Relaxed structures from a DFT study of Co(PF3)2 adsorbed on Co/Si-terminated CoSi(100)

They can include metastable forms and reference structures, such as a clean host or a free molecule. Learned potentials proposed many of the starting structures, and made any amorphous part.

A slab (Co49F6P2Si48), relaxed in rev-vdW-DF2 with the first 48 atoms held:
105
Lattice="12.4992 0 0 -3.1248 9.3744 0 0 0 25" pbc="T T F"
Co 0 2.219 6
Co 6.25 2.219 6
Co 3.125 5.344 6
Co 9.374 5.344 6
Co 0 8.469 6
Co 6.25 8.469 6
Si 0.983 0 6.055
Si 7.232 0 6.055
Si 4.107 3.125 6.055
Si 10.357 3.125 6.055
Si 0.983 6.25 6.055
Si 7.232 6.25 6.055
Si 4.687 0.58 6.874
Si 10.937 0.58 6.874
Co 2.468 1.562 6.929
Co 8.718 1.562 6.929
Si 1.562 3.704 6.874
Si 7.812 3.704 6.874
Co -0.657 4.687 6.929
Co 5.593 4.687 6.929
Si -1.562 6.829 6.874
Si 4.687 6.829 6.874
Co 2.468 7.812 6.929
Co 8.718 7.812 6.929
Co 4.687 2.468 8.21
Co 10.937 2.468 8.21
Co 1.562 5.593 8.21
Co 7.812 5.593 8.21
Co -1.562 8.718 8.21
Co 4.687 8.718 8.21
Si 0.58 1.562 8.264
Si 6.829 1.562 8.264
Si 3.704 4.687 8.264
Si 9.954 4.687 8.264
Si 0.58 7.812 8.264
Si 6.829 7.812 8.264
Co 5.344 0 9.139
Co 11.594 0 9.139
Si 3.125 0.983 9.084
Si 9.374 0.983 9.084
Co 2.219 3.125 9.139
Co 8.469 3.125 9.139
Si 0 4.107 9.084
Si 6.25 4.107 9.084
Co -0.906 6.25 9.139
Co 5.344 6.25 9.139
Si 3.125 7.232 9.084
Si 9.374 7.232 9.084
Co 0.027 2.215 10.424
Co 6.267 2.214 10.423
Co 3.128 5.335 10.432
Co 9.384 5.347 10.419
Co 0.023 8.466 10.415
Co 6.256 8.478 10.426
Si 7.237 0.003 10.51
Si 4.11 3.121 10.49
Si 10.363 3.144 10.476
Si 0.981 6.243 10.496
Si 7.23 6.254 10.491
Si -2.131 9.36 10.469
Si 4.707 0.569 11.301
Si 10.94 0.553 11.298
Co 2.509 1.541 11.304
Si 7.827 3.703 11.303
Co -0.644 4.673 11.326
Co 5.597 4.661 11.302
Si -1.566 6.819 11.296
Si 4.689 6.817 11.308
Co 2.487 7.78 11.31
Co 8.724 7.792 11.313
Co 8.718 1.57 11.367
Si 1.554 3.687 11.354
Co 10.967 2.446 12.557
Co 4.75 2.491 12.622
Co 1.59 5.615 12.621
Co 7.849 5.598 12.6
Co -1.516 8.728 12.582
Co 4.751 8.726 12.633
Si 0.651 1.48 12.694
Si 3.695 4.645 12.837
Si 6.87 1.538 12.872
Si 9.983 4.677 12.852
Si 0.613 7.807 12.852
Si 6.881 7.781 12.885
Si 6.327 4.07 13.437
Co 5.328 6.178 13.414
Co -0.949 6.26 13.408
Co 2.228 9.322 13.399
Co 8.474 9.355 13.442
Si 3.248 0.927 13.474
Si 9.495 0.931 13.508
Co 2.189 3.037 13.502
Co 8.51 3.041 13.54
Si 3.215 7.183 13.473
Si 9.445 7.219 13.491
Si 0.039 4.218 13.601
Co -0.167 2.253 14.569
P 8.634 3.183 15.587
P 1.034 2.112 16.238
F 10.011 2.858 16.319
F 8.374 4.575 16.293
F 2.282 3.095 16.392
F 7.7 2.307 16.514
F 1.819 0.77 16.554
F 0.431 2.348 17.683

A slab (Co49F6P2Si48), relaxed in rev-vdW-DF2 with the first 48 atoms held:
105
Lattice="12.4992 0 0 -3.1248 9.3744 0 0 0 25" pbc="T T F"
Co 0 2.219 6
Co 6.25 2.219 6
Co 3.125 5.344 6
Co 9.374 5.344 6
Co 0 8.469 6
Co 6.25 8.469 6
Si 0.983 0 6.055
Si 7.232 0 6.055
Si 4.107 3.125 6.055
Si 10.357 3.125 6.055
Si 0.983 6.25 6.055
Si 7.232 6.25 6.055
Si 4.687 0.58 6.874
Si 10.937 0.58 6.874
Co 2.468 1.562 6.929
Co 8.718 1.562 6.929
Si 1.562 3.704 6.874
Si 7.812 3.704 6.874
Co -0.657 4.687 6.929
Co 5.593 4.687 6.929
Si -1.562 6.829 6.874
Si 4.687 6.829 6.874
Co 2.468 7.812 6.929
Co 8.718 7.812 6.929
Co 4.687 2.468 8.21
Co 10.937 2.468 8.21
Co 1.562 5.593 8.21
Co 7.812 5.593 8.21
Co -1.562 8.718 8.21
Co 4.687 8.718 8.21
Si 0.58 1.562 8.264
Si 6.829 1.562 8.264
Si 3.704 4.687 8.264
Si 9.954 4.687 8.264
Si 0.58 7.812 8.264
Si 6.829 7.812 8.264
Co 5.344 0 9.139
Co 11.594 0 9.139
Si 3.125 0.983 9.084
Si 9.374 0.983 9.084
Co 2.219 3.125 9.139
Co 8.469 3.125 9.139
Si 0 4.107 9.084
Si 6.25 4.107 9.084
Co -0.906 6.25 9.139
Co 5.344 6.25 9.139
Si 3.125 7.232 9.084
Si 9.374 7.232 9.084
Co 0.026 2.223 10.428
Co 6.266 2.215 10.426
Co 3.129 5.333 10.428
Co 9.38 5.343 10.428
Co 0.019 8.465 10.416
Co 6.261 8.467 10.423
Si 4.109 3.123 10.488
Si 10.366 3.132 10.491
Si 0.982 6.242 10.489
Si 7.229 6.25 10.496
Si -2.135 9.367 10.473
Si 4.111 9.372 10.496
Si 4.706 0.571 11.294
Si 10.95 0.564 11.298
Co 2.492 1.543 11.302
Co 8.736 1.543 11.32
Si 7.819 3.696 11.312
Co -0.64 4.674 11.33
Co 5.603 4.656 11.307
Si -1.565 6.827 11.293
Si 4.688 6.811 11.303
Co 2.482 7.78 11.305
Co 8.725 7.799 11.315
Si 1.557 3.684 11.357
Co 4.738 2.489 12.609
Co 10.971 2.454 12.594
Co 1.593 5.615 12.612
Co 7.851 5.623 12.616
Co -1.519 8.739 12.588
Co 4.73 8.722 12.61
Si 0.627 1.499 12.742
Si 3.701 4.639 12.828
Si 9.977 4.691 12.803
Si 0.611 7.802 12.841
Si 6.863 1.546 12.85
Si 6.863 7.79 12.873
Si 3.251 0.918 13.443
Co 8.471 3.068 13.421
Co 5.32 6.181 13.406
Co -0.953 6.269 13.407
Co 2.228 9.319 13.394
Co 8.464 9.351 13.438
Si 9.46 0.911 13.451
Co 2.202 3.021 13.515
Si 6.347 4.07 13.461
Si 3.209 7.176 13.467
Si 9.444 7.232 13.49
Si 0.045 4.234 13.6
Co -0.041 2.362 14.744
F 9.427 3.216 15.705
P 1.486 2.201 16.117
P 10.907 2.685 16.085
F 2.74 3.197 16.143
F 2.289 0.842 16.316
F 10.418 1.524 17.043
F 11.151 3.785 17.194
F 1.124 2.398 17.651

A slab (Co49F6P2Si48), relaxed in rev-vdW-DF2 with the first 48 atoms held:
105
Lattice="12.4992 0 0 -3.1248 9.3744 0 0 0 25" pbc="T T F"
Co 0 2.219 6
Co 6.25 2.219 6
Co 3.125 5.344 6
Co 9.374 5.344 6
Co 0 8.469 6
Co 6.25 8.469 6
Si 0.983 0 6.055
Si 7.232 0 6.055
Si 4.107 3.125 6.055
Si 10.357 3.125 6.055
Si 0.983 6.25 6.055
Si 7.232 6.25 6.055
Si 4.687 0.58 6.874
Si 10.937 0.58 6.874
Co 2.468 1.562 6.929
Co 8.718 1.562 6.929
Si 1.562 3.704 6.874
Si 7.812 3.704 6.874
Co -0.657 4.687 6.929
Co 5.593 4.687 6.929
Si -1.562 6.829 6.874
Si 4.687 6.829 6.874
Co 2.468 7.812 6.929
Co 8.718 7.812 6.929
Co 4.687 2.468 8.21
Co 10.937 2.468 8.21
Co 1.562 5.593 8.21
Co 7.812 5.593 8.21
Co -1.562 8.718 8.21
Co 4.687 8.718 8.21
Si 0.58 1.562 8.264
Si 6.829 1.562 8.264
Si 3.704 4.687 8.264
Si 9.954 4.687 8.264
Si 0.58 7.812 8.264
Si 6.829 7.812 8.264
Co 5.344 0 9.139
Co 11.594 0 9.139
Si 3.125 0.983 9.084
Si 9.374 0.983 9.084
Co 2.219 3.125 9.139
Co 8.469 3.125 9.139
Si 0 4.107 9.084
Si 6.25 4.107 9.084
Co -0.906 6.25 9.139
Co 5.344 6.25 9.139
Si 3.125 7.232 9.084
Si 9.374 7.232 9.084
Co 0.004 2.209 10.428
Co 6.256 2.219 10.428
Co 3.137 5.342 10.423
Co 9.393 5.339 10.416
Co 0.017 8.464 10.426
Co 6.276 8.472 10.428
Si 7.241 0.007 10.492
Si 4.105 3.126 10.496
Si 10.356 3.117 10.489
Si 0.986 6.247 10.495
Si 7.239 6.242 10.473
Si -2.14 9.372 10.487
Si 4.695 0.572 11.312
Co 2.478 1.532 11.307
Co 8.733 1.55 11.33
Si 1.564 3.686 11.303
Si 7.809 3.702 11.294
Co -0.642 4.655 11.305
Co 5.601 4.675 11.315
Si -1.544 6.82 11.293
Si 4.701 6.815 11.298
Co 2.487 7.793 11.318
Co 8.743 7.793 11.3
Si 10.931 0.56 11.357
Co 4.726 2.499 12.617
Co 10.966 2.49 12.612
Co 1.604 5.597 12.609
Co 7.855 5.616 12.589
Co -1.511 8.739 12.608
Co 4.722 8.705 12.597
Si 6.877 7.75 12.74
Si 0.576 1.514 12.826
Si 6.852 1.566 12.805
Si 9.986 4.677 12.84
Si 0.613 7.796 12.849
Si 3.739 4.665 12.873
Co 2.195 3.056 13.406
Co 8.421 3.145 13.407
Co -0.897 6.194 13.393
Co 5.34 6.228 13.438
Si 3.208 7.159 13.447
Si 9.5 7.168 13.442
Co 2.221 9.316 13.421
Si 3.222 0.945 13.461
Si 0.084 4.051 13.467
Si 6.318 4.108 13.49
Co 8.454 9.27 13.515
Si 9.417 1.109 13.598
Co 6.223 8.614 14.747
F 6.315 0.068 15.709
F 12.134 0.124 16.107
P 7.764 8.49 16.108
P 4.661 8.885 16.085
F 8.583 7.142 16.321
F 4.152 7.682 16.981
F 8.015 0.556 17.248
F 7.418 8.707 17.643

A slab (Co49F6P2Si48), relaxed in rev-vdW-DF2 with the first 48 atoms held:
105
Lattice="12.4992 0 0 -3.1248 9.3744 0 0 0 25" pbc="T T F"
Co 0 2.219 6
Co 6.25 2.219 6
Co 3.125 5.344 6
Co 9.374 5.344 6
Co 0 8.469 6
Co 6.25 8.469 6
Si 0.983 0 6.055
Si 7.232 0 6.055
Si 4.107 3.125 6.055
Si 10.357 3.125 6.055
Si 0.983 6.25 6.055
Si 7.232 6.25 6.055
Si 4.687 0.58 6.874
Si 10.937 0.58 6.874
Co 2.468 1.562 6.929
Co 8.718 1.562 6.929
Si 1.562 3.704 6.874
Si 7.812 3.704 6.874
Co -0.657 4.687 6.929
Co 5.593 4.687 6.929
Si -1.562 6.829 6.874
Si 4.687 6.829 6.874
Co 2.468 7.812 6.929
Co 8.718 7.812 6.929
Co 4.687 2.468 8.21
Co 10.937 2.468 8.21
Co 1.562 5.593 8.21
Co 7.812 5.593 8.21
Co -1.562 8.718 8.21
Co 4.687 8.718 8.21
Si 0.58 1.562 8.264
Si 6.829 1.562 8.264
Si 3.704 4.687 8.264
Si 9.954 4.687 8.264
Si 0.58 7.812 8.264
Si 6.829 7.812 8.264
Co 5.344 0 9.139
Co 11.594 0 9.139
Si 3.125 0.983 9.084
Si 9.374 0.983 9.084
Co 2.219 3.125 9.139
Co 8.469 3.125 9.139
Si 0 4.107 9.084
Si 6.25 4.107 9.084
Co -0.906 6.25 9.139
Co 5.344 6.25 9.139
Si 3.125 7.232 9.084
Si 9.374 7.232 9.084
Co 0.027 2.223 10.428
Co 6.266 2.215 10.426
Co 3.129 5.334 10.428
Co 9.38 5.343 10.428
Co 0.019 8.464 10.416
Co 6.262 8.467 10.423
Si 4.109 3.123 10.488
Si 10.366 3.132 10.491
Si 0.982 6.242 10.489
Si 7.229 6.251 10.496
Si -2.135 9.367 10.473
Si 4.111 9.372 10.496
Si 4.705 0.571 11.293
Si 10.95 0.565 11.298
Co 2.493 1.543 11.301
Co 8.736 1.543 11.319
Si 7.82 3.696 11.312
Co -0.64 4.675 11.329
Co 5.603 4.656 11.307
Si -1.565 6.827 11.293
Si 4.689 6.811 11.303
Co 2.483 7.78 11.305
Co 8.725 7.8 11.315
Si 1.556 3.685 11.357
Co 4.738 2.49 12.609
Co 10.971 2.455 12.594
Co 1.592 5.616 12.612
Co 7.851 5.624 12.616
Co -1.519 8.74 12.588
Co 4.729 8.722 12.609
Si 0.627 1.5 12.74
Si 6.863 1.546 12.849
Si 3.7 4.639 12.828
Si 9.977 4.691 12.802
Si 0.611 7.802 12.84
Si 6.864 7.79 12.873
Si 3.251 0.919 13.443
Si 9.459 0.91 13.449
Co 8.471 3.067 13.422
Co 5.32 6.181 13.406
Co -0.953 6.27 13.406
Co 2.228 9.319 13.394
Co 8.464 9.352 13.437
Co 2.202 3.021 13.514
Si 6.347 4.07 13.461
Si 3.209 7.177 13.467
Si 9.443 7.232 13.489
Si 0.044 4.234 13.599
Co -0.038 2.362 14.743
F 9.432 3.217 15.699
P 1.492 2.21 16.114
P 10.904 2.661 16.079
F 2.737 3.216 16.142
F 2.308 0.858 16.308
F 10.394 1.475 16.996
F 11.141 3.726 17.223
F 1.13 2.398 17.648

A slab (Co49F6P2Si48, net moment 1.3 μB), relaxed in rev-vdW-DF2 with the first 48 atoms held:
105
Lattice="12.4992 0 0 -3.1248 9.3744 0 0 0 25" pbc="T T F"
Co 0 2.219 6
Co 6.25 2.219 6
Co 3.125 5.344 6
Co 9.374 5.344 6
Co 0 8.469 6
Co 6.25 8.469 6
Si 0.983 0 6.055
Si 7.232 0 6.055
Si 4.107 3.125 6.055
Si 10.357 3.125 6.055
Si 0.983 6.25 6.055
Si 7.232 6.25 6.055
Si 4.687 0.58 6.874
Si 10.937 0.58 6.874
Co 2.468 1.562 6.929
Co 8.718 1.562 6.929
Si 1.562 3.704 6.874
Si 7.812 3.704 6.874
Co -0.657 4.687 6.929
Co 5.593 4.687 6.929
Si -1.562 6.829 6.874
Si 4.687 6.829 6.874
Co 2.468 7.812 6.929
Co 8.718 7.812 6.929
Co 4.687 2.468 8.21
Co 10.937 2.468 8.21
Co 1.562 5.593 8.21
Co 7.812 5.593 8.21
Co -1.562 8.718 8.21
Co 4.687 8.718 8.21
Si 0.58 1.562 8.264
Si 6.829 1.562 8.264
Si 3.704 4.687 8.264
Si 9.954 4.687 8.264
Si 0.58 7.812 8.264
Si 6.829 7.812 8.264
Co 5.344 0 9.139
Co 11.594 0 9.139
Si 3.125 0.983 9.084
Si 9.374 0.983 9.084
Co 2.219 3.125 9.139
Co 8.469 3.125 9.139
Si 0 4.107 9.084
Si 6.25 4.107 9.084
Co -0.906 6.25 9.139
Co 5.344 6.25 9.139
Si 3.125 7.232 9.084
Si 9.374 7.232 9.084
Co 0.015 2.209 10.429
Co 6.265 2.217 10.423
Co 3.135 5.338 10.424
Co 9.385 5.356 10.434
Co 0.024 8.473 10.42
Co 6.255 8.461 10.421
Si 4.111 3.134 10.488
Si 10.358 3.133 10.491
Si 0.987 6.246 10.489
Si 7.231 6.256 10.502
Si -2.128 9.366 10.468
Si 4.109 9.37 10.494
Si 4.71 0.564 11.297
Si 10.927 0.573 11.294
Co 8.724 1.546 11.301
Co 2.49 1.564 11.338
Si 1.565 3.693 11.33
Si 7.812 3.702 11.307
Co -0.646 4.663 11.325
Co 5.606 4.664 11.31
Si -1.552 6.821 11.29
Si 4.691 6.816 11.303
Co 2.493 7.78 11.31
Co 8.707 7.833 11.357
Co 10.943 2.429 12.608
Co 4.737 2.477 12.59
Co 1.594 5.59 12.603
Co 7.853 5.621 12.626
Co -1.512 8.721 12.58
Co 4.739 8.739 12.625
Si 0.62 1.453 12.684
Si 9.979 4.669 12.845
Si 0.623 7.788 12.85
Si 6.852 1.557 12.851
Si 3.723 4.65 12.874
Si 6.852 7.788 12.859
Co 8.449 3.082 13.422
Co -0.935 6.248 13.409
Co 5.321 6.194 13.408
Co 2.228 9.313 13.401
Si 3.255 0.897 13.467
Si 9.404 0.957 13.453
Si 6.333 4.073 13.473
Si 0.02 4.197 13.539
Si 3.215 7.173 13.469
Si 9.467 7.182 13.462
Co 2.291 3.005 13.574
Co 8.464 9.303 13.605
Co 0.015 2.288 14.589
P 2.379 3.189 15.603
P 8.392 9.176 15.651
F 2.18 4.586 16.317
F 7.423 8.124 16.338
F 11.027 1.059 16.525
F 1.263 2.394 16.507
F 3.621 2.711 16.457
F -2.819 8.839 16.51
